Relaxed structures: Im-3m W(100) on I-4 Ni3P(100)

4 cells of W(100) on 1 of Ni3P(100), with [01-1] along [001]; the film is strained by −1.0% and −3.4% in the plane and +1.8% along its normal. The learned potential PET-MAD placed the film on the substrate, for up to three pairs of terminations. DFT then relaxed up to 6 Å on each side of the interface, with the rest of the substrate held and the rest of the film rigid, and the same atoms of each slab alone.

The interface (36 Ni, 12 P and 32 W atoms), relaxed in r2SCAN+rVV10:
80
Lattice="4.317 0 0 0 8.8444 0 0 0 38.4" pbc="T T F"
Ni 3.401 4.179 6.755
Ni 2.245 2.032 7.093
P 1.21 4.075 7.06
Ni 4.223 7.16 7.375
P 3.422 0.341 7.651
Ni 2.168 5.882 7.857
Ni 0.069 2.45 8.166
Ni 1.215 0.226 8.441
Ni 4.313 5.095 8.778
Ni 2.208 3.48 9.048
P 0.996 6.961 9.278
Ni 3.107 7.666 9.448
Ni 3.163 1.199 9.919
P 1.029 1.884 10.064
Ni 2.214 5.412 10.403
Ni 4.29 3.704 10.693
Ni 1.174 8.581 10.868
Ni 4.312 6.385 11.18
Ni 2.179 2.91 11.631
P 3.319 8.438 11.576
Ni 0.021 1.487 12.142
P 1.162 4.849 12.19
Ni 2.137 6.896 12.604
Ni 3.338 4.709 12.9
Ni 2.119 0.679 13.104
Ni 0.04 7.857 13.411
P 3.155 2.522 13.664
Ni 0.979 3.231 13.804
Ni 0.988 5.628 14.367
P 3.16 6.331 14.511
Ni 0.046 0.986 14.729
Ni 2.099 8.141 15.062
Ni 3.302 4.172 15.293
Ni 2.167 1.918 15.576
P 1.136 4.1 15.97
Ni 0.028 7.313 16.037
P 3.332 0.334 16.54
Ni 2.172 5.989 16.605
Ni 0.045 2.47 16.858
Ni 1.163 0.176 17.419
Ni 0.007 5.208 17.614
Ni 2.227 3.558 17.753
P 1.067 6.993 18.326
Ni 3.292 7.662 18.269
Ni 3.125 1.258 18.549
P 1.098 1.934 18.705
Ni 2.327 5.449 19.23
Ni 4.136 3.592 19.335
W 0.055 5.83 20.472
W 2.072 7.988 20.468
W 2.077 3.329 20.551
W 0.011 1.123 20.671
W 4.276 3.452 22.13
W 2.163 5.639 22.073
W 2.138 1.216 22.229
W 4.294 7.835 22.185
W 2.134 3.445 23.746
W 4.305 5.645 23.725
W 4.295 1.221 23.789
W 2.139 7.846 23.763
W 2.138 1.227 25.377
W 4.297 3.443 25.36
W 2.14 5.642 25.354
W 4.298 7.848 25.371
W 4.298 1.223 26.972
W 2.14 3.434 26.972
W 4.298 5.645 26.972
W 2.14 7.856 26.972
W 2.14 1.223 28.552
W 4.298 3.434 28.552
W 2.14 5.645 28.552
W 4.298 7.856 28.552
W 4.301 1.224 30.212
W 2.142 3.435 30.212
W 4.301 5.646 30.212
W 2.142 7.857 30.212
W 2.148 1.225 31.668
W 4.306 3.436 31.668
W 2.148 5.647 31.668
W 4.306 7.858 31.668

The slab of I-4 Ni3P(100) alone (36 Ni and 12 P atoms), relaxed in r2SCAN+rVV10:
48
Lattice="4.317 0 0 0 8.8444 0 0 0 25.6" pbc="T T F"
Ni 3.401 4.179 6.626
P 1.21 4.075 6.931
Ni 2.245 2.032 6.964
Ni 4.223 7.16 7.246
P 3.422 0.341 7.522
Ni 2.168 5.882 7.727
Ni 0.069 2.45 8.037
Ni 1.215 0.226 8.312
Ni 4.313 5.095 8.649
Ni 2.208 3.48 8.919
P 0.996 6.961 9.149
Ni 3.107 7.666 9.319
Ni 3.163 1.199 9.79
P 1.029 1.884 9.935
Ni 2.214 5.412 10.273
Ni 4.29 3.704 10.563
Ni 1.174 8.581 10.739
Ni 4.312 6.385 11.05
P 3.319 8.438 11.446
Ni 2.179 2.91 11.502
Ni 0.021 1.487 12.013
P 1.162 4.849 12.061
Ni 2.137 6.896 12.475
Ni 3.338 4.709 12.771
Ni 2.119 0.679 12.974
Ni 0.04 7.857 13.282
P 3.155 2.522 13.535
Ni 0.979 3.231 13.675
Ni 0.951 5.625 14.223
P 3.144 6.351 14.386
Ni 0.019 0.976 14.639
Ni 2.129 8.206 14.978
Ni 3.317 4.132 15.146
Ni 2.15 1.915 15.454
P 1.154 4.029 15.823
Ni 0.052 7.384 15.889
Ni 2.148 5.972 16.375
P 3.313 0.407 16.544
Ni 0.062 2.428 16.794
Ni 4.266 5.204 17.324
Ni 1.136 0.231 17.432
Ni 2.239 3.405 17.603
Ni 3.185 7.619 18.039
P 0.99 6.972 18.103
Ni 3.208 1.293 18.582
Ni 2.15 5.358 18.779
P 1.12 1.948 18.851
Ni 4.285 3.679 19.007

The strained slab of Im-3m W(100) alone (32 W atoms), relaxed in r2SCAN+rVV10:
32
Lattice="4.317 0 0 0 8.8444 0 0 0 25.6" pbc="T T F"
W 4.294 1.535 7.261
W 2.136 3.242 7.261
W 4.294 5.957 7.261
W 2.136 7.664 7.261
W 2.136 1.258 8.8
W 4.294 3.519 8.8
W 2.136 5.68 8.8
W 4.294 7.941 8.8
W 4.294 1.292 10.424
W 2.136 3.485 10.424
W 4.294 5.714 10.424
W 2.136 7.907 10.424
W 2.136 1.283 12.014
W 4.294 3.494 12.013
W 2.135 5.705 12.014
W 4.294 7.916 12.014
W 4.294 1.283 13.634
W 2.136 3.494 13.634
W 4.294 5.705 13.634
W 2.136 7.916 13.634
W 2.136 1.283 15.214
W 4.294 3.494 15.214
W 2.136 5.705 15.214
W 4.294 7.917 15.214
W 4.297 1.284 16.873
W 2.138 3.495 16.873
W 4.297 5.707 16.873
W 2.138 7.918 16.873
W 2.144 1.285 18.329
W 4.302 3.496 18.329
W 2.144 5.707 18.329
W 4.302 7.918 18.329

The interface (36 Ni, 12 P and 32 W atoms), relaxed in r2SCAN+rVV10:
80
Lattice="4.317 0 0 0 8.8444 0 0 0 38.4" pbc="T T F"
P 3.195 6.288 6.741
Ni 1.03 5.646 6.788
Ni 0.146 0.736 7.206
Ni 2.172 8.129 7.388
Ni 3.322 4.198 7.467
Ni 2.152 1.914 7.816
P 1.167 3.877 8.018
Ni 0.027 7.311 8.325
P 3.283 0.425 8.874
Ni 2.232 5.891 8.881
Ni 4.286 2.471 9.168
Ni 1.149 0.275 9.576
Ni 0.031 5.042 9.708
Ni 2.172 3.462 9.983
P 0.997 6.918 10.322
Ni 3.135 7.668 10.477
Ni 3.14 1.222 11
P 0.995 1.925 11.125
Ni 2.211 5.383 11.418
Ni 4.277 3.747 11.7
Ni 1.18 8.558 11.914
Ni 4.296 6.371 12.21
P 3.321 8.418 12.623
Ni 2.18 2.935 12.671
Ni 0.021 1.487 13.197
P 1.162 4.849 13.245
Ni 2.137 6.896 13.658
Ni 3.342 4.711 13.967
Ni 2.121 0.678 14.152
Ni 0.035 7.86 14.453
P 3.17 2.516 14.706
Ni 0.999 3.234 14.834
Ni 0.994 5.613 15.476
P 3.158 6.317 15.562
Ni 0.011 0.981 15.842
Ni 2.087 8.17 16.116
Ni 3.444 4.07 16.344
Ni 2.122 1.937 16.609
P 1.285 3.918 17.031
Ni 4.275 7.486 17.018
Ni 2.34 5.836 17.65
P 3.303 0.563 17.778
Ni 0.066 2.443 18.199
Ni 1.162 0.339 18.366
Ni 0.133 4.909 18.598
P 0.873 6.871 18.836
Ni 2.347 3.607 19.046
Ni 2.958 7.802 19.251
W 2.716 1.361 20.345
W 0.363 3.354 20.548
W 2.677 5.701 20.566
W 0.661 8.184 20.734
W 2.645 3.561 22.143
W 0.529 5.762 22.119
W 0.54 1.386 22.232
W 2.747 7.989 22.189
W 2.699 1.359 23.788
W 0.519 3.567 23.768
W 2.695 5.77 23.784
W 0.558 7.991 23.794
W 0.54 1.356 25.399
W 2.692 3.568 25.388
W 0.538 5.775 25.368
W 2.704 7.985 25.386
W 2.698 1.356 26.995
W 0.539 3.567 26.995
W 2.698 5.778 26.995
W 0.539 7.989 26.995
W 0.539 1.356 28.575
W 2.698 3.567 28.575
W 0.539 5.779 28.575
W 2.698 7.99 28.575
W 2.7 1.357 30.235
W 0.542 3.568 30.235
W 2.7 5.78 30.235
W 0.542 7.991 30.235
W 0.548 1.358 31.691
W 2.706 3.569 31.691
W 0.548 5.78 31.691
W 2.706 7.991 31.691

The slab of I-4 Ni3P(100) alone (36 Ni and 12 P atoms), relaxed in r2SCAN+rVV10:
48
Lattice="4.317 0 0 0 8.8444 0 0 0 25.6" pbc="T T F"
P 3.195 6.288 6.614
Ni 1.03 5.646 6.661
Ni 0.146 0.736 7.078
Ni 3.322 4.198 7.34
Ni 2.172 8.129 7.261
Ni 2.152 1.914 7.689
P 1.167 3.877 7.89
Ni 0.027 7.311 8.197
P 3.283 0.425 8.746
Ni 2.232 5.891 8.754
Ni 4.286 2.471 9.04
Ni 1.149 0.275 9.448
Ni 0.031 5.042 9.58
Ni 2.172 3.462 9.855
P 0.997 6.918 10.195
Ni 3.135 7.668 10.349
Ni 3.14 1.222 10.873
P 0.995 1.925 10.998
Ni 2.211 5.383 11.29
Ni 4.277 3.747 11.573
Ni 1.18 8.558 11.786
Ni 4.296 6.371 12.082
Ni 2.18 2.935 12.544
P 3.321 8.418 12.495
Ni 0.021 1.487 13.069
P 1.162 4.849 13.117
Ni 2.137 6.896 13.531
Ni 3.341 4.7 13.812
Ni 2.115 0.671 14.046
Ni 0.054 7.886 14.328
P 3.154 2.496 14.61
Ni 0.985 3.2 14.731
Ni 0.974 5.602 15.274
P 3.155 6.352 15.415
Ni 0.014 0.972 15.757
Ni 2.177 8.226 16.055
Ni 3.317 4.146 16.172
Ni 2.131 1.955 16.572
P 1.129 4.007 16.867
Ni 0.064 7.377 16.872
Ni 2.186 5.953 17.44
P 3.321 0.525 17.728
Ni 4.296 2.51 17.914
Ni 1.157 0.211 18.286
Ni 0.005 5.12 18.363
Ni 2.286 3.653 18.543
P 1.016 6.969 19
Ni 3.181 7.61 18.969

The interface (36 Ni, 12 P and 32 W atoms), relaxed in r2SCAN+rVV10:
80
Lattice="4.317 0 0 0 8.8444 0 0 0 38.4" pbc="T T F"
Ni 2.088 0.785 6.796
P 3.296 2.484 6.921
Ni 0.014 7.9 7.012
Ni 1.065 3.146 7.204
Ni 1.03 5.646 7.741
P 3.157 6.294 7.694
Ni 0.072 1.024 8.177
Ni 3.3 4.184 8.363
Ni 2.099 8.048 8.457
Ni 2.21 1.985 9.002
P 1.157 4.016 9.246
Ni 4.299 7.286 9.417
Ni 2.205 5.877 9.906
P 3.307 0.39 9.954
Ni 4.314 2.51 10.327
Ni 1.151 0.282 10.639
Ni 4.289 5.062 10.807
Ni 2.187 3.45 11.134
P 0.983 6.924 11.39
Ni 3.108 7.645 11.558
Ni 3.137 1.191 12.098
P 0.996 1.9 12.238
Ni 2.198 5.409 12.49
Ni 4.277 3.743 12.798
Ni 1.18 8.558 13.002
Ni 4.296 6.371 13.298
P 3.321 8.418 13.711
Ni 2.18 2.935 13.759
Ni 0.052 1.458 14.283
P 1.163 4.89 14.346
Ni 2.148 6.872 14.796
Ni 3.333 4.708 15.061
Ni 2.179 0.532 15.415
Ni 0.06 7.828 15.542
P 3.143 2.559 15.709
Ni 0.946 3.284 15.859
Ni 0.949 5.594 16.668
P 3.174 6.408 16.73
Ni 0.105 1.042 16.78
Ni 2.165 2.031 17.549
Ni 3.168 4.333 17.519
Ni 1.667 7.72 17.599
P 0.924 3.763 18.066
P 3.248 0.239 18.311
Ni 3.789 6.989 18.891
Ni 1.227 0.636 19.247
Ni 3.827 2.559 19.215
Ni 1.692 5.406 19.189
W 3.787 4.947 20.434
W 1.643 2.848 20.459
W 1.553 7.349 20.532
W 3.562 0.515 20.662
W 1.585 5.035 22.037
W 1.498 0.623 22.145
W 3.742 2.819 22.072
W 3.716 7.188 22.093
W 3.691 0.596 23.725
W 1.564 2.824 23.685
W 3.728 5.012 23.683
W 1.554 7.223 23.711
W 1.551 0.596 25.316
W 3.717 2.814 25.305
W 1.562 5.016 25.303
W 3.713 7.223 25.306
W 3.716 0.596 26.915
W 1.557 2.807 26.915
W 3.716 5.018 26.915
W 1.557 7.229 26.915
W 1.558 0.596 28.495
W 3.716 2.807 28.495
W 1.558 5.018 28.495
W 3.716 7.229 28.495
W 3.719 0.597 30.154
W 1.56 2.808 30.154
W 3.719 5.019 30.154
W 1.56 7.23 30.154
W 1.566 0.597 31.611
W 3.724 2.808 31.611
W 1.566 5.02 31.611
W 3.724 7.231 31.611

The slab of I-4 Ni3P(100) alone (36 Ni and 12 P atoms), relaxed in r2SCAN+rVV10:
48
Lattice="4.317 0 0 0 8.8444 0 0 0 25.6" pbc="T T F"
Ni 2.088 0.785 6.624
P 3.296 2.484 6.749
Ni 0.014 7.9 6.84
Ni 1.065 3.146 7.032
P 3.157 6.294 7.521
Ni 1.03 5.646 7.569
Ni 0.072 1.024 8.005
Ni 3.3 4.184 8.191
Ni 2.099 8.048 8.285
Ni 2.21 1.985 8.829
P 1.157 4.016 9.074
Ni 4.299 7.286 9.245
Ni 2.205 5.877 9.734
P 3.307 0.39 9.782
Ni 4.314 2.51 10.155
Ni 1.151 0.282 10.466
Ni 4.289 5.062 10.635
Ni 2.187 3.45 10.962
P 0.983 6.924 11.218
Ni 3.108 7.645 11.386
Ni 3.137 1.191 11.926
P 0.996 1.9 12.066
Ni 2.198 5.409 12.318
Ni 4.277 3.743 12.626
Ni 1.18 8.558 12.83
Ni 4.296 6.371 13.126
P 3.321 8.418 13.539
Ni 2.18 2.935 13.587
Ni 0.025 1.501 14.104
P 1.16 4.831 14.161
Ni 2.144 6.881 14.566
Ni 3.335 4.683 14.882
Ni 2.135 0.705 15.065
Ni 0.05 7.857 15.352
P 3.192 2.532 15.67
Ni 1.02 3.214 15.805
Ni 0.944 5.585 16.3
P 3.153 6.315 16.473
Ni 0.057 0.964 16.699
Ni 2.144 8.184 16.998
Ni 3.387 4.18 17.305
Ni 2.233 1.993 17.594
Ni 0.011 7.389 17.903
P 1.264 4.084 18.104
Ni 2.06 6.108 18.371
P 3.38 0.35 18.685
Ni 0.1 2.4 18.686
Ni 1.257 0.268 19.043
